Relaxed surfaces of Pt5TiSi (P4/mmm)

Miller indices refer to the conventional cell with roughly a = 3.9 Å, c = 6.8 Å. A slab's termination, or an adsorbate's site, needn't be the most stable one. Unless it was free, the lattice is the bulk crystal's, which may come from another functional.

A (001) slab (20 Pt, 4 Si and 4 Ti atoms), relaxed in r2SCAN:
28
Lattice="5.5851 0 0 0 5.5851 0 0 0 28.355" pbc="T T F"
Si 0 0 7.64
Pt 1.433 1.433 8.833
Pt 4.152 1.433 8.833
Pt 1.433 4.152 8.833
Pt 4.152 4.152 8.833
Ti 2.793 0 10.705
Ti 0 2.793 10.705
Pt 0 0 10.751
Pt 2.793 2.793 10.758
Pt 1.394 1.394 12.71
Pt 4.191 1.394 12.71
Pt 1.394 4.191 12.71
Pt 4.191 4.191 12.71
Si 0 0 14.188
Si 2.793 2.793 14.167
Pt 1.398 1.398 15.645
Pt 4.187 1.398 15.645
Pt 1.398 4.187 15.645
Pt 4.187 4.187 15.645
Pt 0 0 17.597
Ti 2.793 0 17.65
Ti 0 2.793 17.65
Pt 2.793 2.793 17.604
Pt 1.36 1.36 19.522
Pt 4.225 1.36 19.522
Pt 1.36 4.225 19.522
Pt 4.225 4.225 19.522
Si 2.793 2.793 20.715

A (001) slab (10 Pt, 2 Si and 2 Ti atoms), relaxed in r2SCAN with the first 7 atoms held:
14
Lattice="3.9493 0 0 0 3.9493 0 0 0 26.8828" pbc="T T F"
Pt 0 0 10.764
Ti 1.975 1.975 10.764
Pt 1.975 0 12.705
Pt 0 1.975 12.705
Si 0 0 14.178
Pt 1.975 0 15.65
Pt 0 1.975 15.65
Si 0 0 7.434
Pt 1.975 0 8.787
Pt 0 1.975 8.787
Pt 0 0 17.618
Ti 1.975 1.975 17.671
Pt 1.975 0 19.439
Pt 0 1.975 19.439

A (112) slab (25 Pt, 5 Si and 5 Ti atoms), relaxed in r2SCAN:
35
Lattice="5.5851 0 0 0 8.8209 0 0 0 23.6431" pbc="T T F"
Pt 1.368 2.899 7.376
Pt 4.217 2.899 7.376
Si 2.793 0.816 7.498
Pt 0 5.191 7.476
Ti 2.793 5.236 7.681
Pt 1.424 7.605 7.67
Pt 4.162 7.605 7.67
Pt 1.396 1.093 9.494
Pt 4.189 1.093 9.494
Ti 0 3.503 9.566
Si 0 7.906 9.594
Pt 2.793 3.465 9.699
Pt 1.389 5.871 9.853
Pt 4.196 5.871 9.853
Pt 1.39 8.186 11.637
Pt 4.195 8.186 11.637
Pt 0 1.748 11.822
Ti 2.793 1.748 11.822
Si 2.793 6.159 11.822
Pt 1.39 4.132 12.006
Pt 4.195 4.132 12.006
Pt 1.389 6.447 13.79
Pt 4.196 6.447 13.79
Pt 2.793 0.032 13.944
Si 0 4.411 14.049
Pt 1.396 2.403 14.149
Pt 4.189 2.403 14.149
Ti 0 8.814 14.078
Pt 1.424 4.712 15.973
Pt 4.162 4.712 15.973
Ti 2.793 7.081 15.962
Si 2.793 2.681 16.145
Pt 0 7.127 16.167
Pt 1.368 0.597 16.267
Pt 4.217 0.597 16.267

A (113) slab (60 Pt, 12 Si and 12 Ti atoms), relaxed in r2SCAN:
84
Lattice="5.5851 0 0 0 21.6148 0 0 0 25.285" pbc="T T F"
Si 0 2.512 7.553
Pt 1.465 4.327 7.613
Pt 4.12 4.327 7.613
Pt 1.398 15.097 7.728
Pt 4.187 15.097 7.728
Pt 2.793 6.514 8.229
Pt 0 17.269 8.21
Ti 0 6.489 8.426
Ti 2.793 17.229 8.478
Pt 1.363 8.773 8.886
Pt 4.222 8.773 8.886
Pt 1.42 19.521 8.895
Pt 4.166 19.521 8.895
Si 0 10.779 9.076
Si 2.793 21.486 9.08
Pt 1.428 1.898 9.295
Pt 4.157 1.898 9.295
Pt 1.413 12.769 9.347
Pt 4.172 12.769 9.347
Ti 2.793 4.348 9.909
Ti 0 15.075 9.884
Pt 0 4.216 10.002
Pt 2.793 14.997 10.047
Pt 1.4 6.586 10.661
Pt 4.185 6.586 10.661
Pt 1.384 17.377 10.702
Pt 4.201 17.377 10.702
Si 2.793 8.648 10.822
Si 0 19.429 10.855
Pt 1.395 10.649 11.112
Pt 4.19 10.649 11.112
Pt 1.392 21.456 11.129
Pt 4.193 21.456 11.129
Pt 2.793 2.142 11.714
Ti 0 2.122 11.78
Pt 0 12.928 11.757
Ti 2.793 12.916 11.756
Pt 1.397 4.427 12.395
Pt 4.188 4.427 12.395
Pt 1.392 15.231 12.431
Pt 4.193 15.231 12.431
Si 0 6.479 12.635
Si 2.793 17.269 12.65
Pt 1.401 8.516 12.854
Pt 4.184 8.516 12.854
Pt 1.395 19.32 12.89
Pt 4.19 19.32 12.89
Ti 2.793 0.01 13.505
Ti 0 10.831 13.529
Pt 2.793 10.819 13.528
Pt 0 21.605 13.571
Pt 1.4 2.291 14.156
Pt 4.185 2.291 14.156
Pt 1.398 13.098 14.173
Pt 4.188 13.098 14.173
Si 2.793 4.318 14.43
Si 0 15.099 14.463
Pt 1.409 6.371 14.583
Pt 4.177 6.371 14.583
Pt 1.393 17.161 14.624
Pt 4.192 17.161 14.624
Pt 0 8.75 15.238
Pt 2.793 19.531 15.283
Ti 2.793 8.672 15.401
Ti 0 19.4 15.376
Pt 1.38 10.978 15.938
Pt 4.205 10.978 15.938
Pt 1.365 0.234 15.99
Pt 4.22 0.234 15.99
Si 0 2.261 16.205
Si 2.793 12.968 16.209
Pt 1.373 4.226 16.39
Pt 4.212 4.226 16.39
Pt 1.429 14.975 16.399
Pt 4.156 14.975 16.399
Ti 0 6.518 16.807
Ti 2.793 17.258 16.859
Pt 2.793 6.478 17.075
Pt 0 17.234 17.056
Pt 1.394 8.65 17.557
Pt 4.191 8.65 17.557
Pt 1.328 19.42 17.672
Pt 4.257 19.42 17.672
Si 2.793 21.236 17.732

A (111) slab (40 Pt, 8 Si and 8 Ti atoms), relaxed in r2SCAN:
56
Lattice="5.5851 0 0 0 14.7531 0 0 0 25.0388" pbc="T T F"
Si 0 2.961 7.553
Pt 1.399 1.191 8.122
Pt 4.186 1.191 8.122
Pt 1.452 8.618 8.269
Pt 4.133 8.618 8.269
Pt 0 6.347 8.641
Pt 2.793 13.609 8.625
Ti 0 13.689 8.802
Ti 2.793 6.426 8.883
Pt 1.403 4.06 9.092
Pt 4.182 4.06 9.092
Pt 1.436 11.385 9.136
Pt 4.149 11.385 9.136
Si 2.793 2.138 9.857
Si 0 9.564 9.928
Pt 1.408 0.209 10.684
Pt 4.177 0.209 10.684
Pt 1.383 7.612 10.79
Pt 4.202 7.612 10.79
Ti 0 5.28 11.109
Ti 2.793 12.605 11.09
Pt 2.793 5.27 11.245
Pt 0 12.62 11.195
Pt 1.401 2.946 11.72
Pt 4.184 2.946 11.72
Pt 1.396 10.324 11.798
Pt 4.189 10.324 11.798
Si 0 1.036 12.463
Si 2.793 8.431 12.575
Pt 1.397 13.896 13.241
Pt 4.188 13.896 13.241
Pt 1.391 6.521 13.319
Pt 4.194 6.521 13.319
Pt 0 4.197 13.794
Pt 2.793 11.6 13.844
Ti 2.793 4.187 13.93
Ti 0 11.615 13.948
Pt 1.409 1.855 14.249
Pt 4.176 1.855 14.249
Pt 1.384 9.258 14.355
Pt 4.201 9.258 14.355
Si 2.793 14.656 15.111
Si 0 7.33 15.182
Pt 1.389 5.408 15.947
Pt 4.196 5.408 15.947
Pt 1.357 12.835 15.902
Pt 4.228 12.835 15.902
Ti 0 3.041 16.156
Ti 2.793 10.531 16.236
Pt 2.793 3.12 16.398
Pt 0 10.611 16.414
Pt 1.341 0.849 16.77
Pt 4.245 0.849 16.77
Pt 1.394 8.276 16.917
Pt 4.191 8.276 16.917
Si 2.793 6.506 17.486
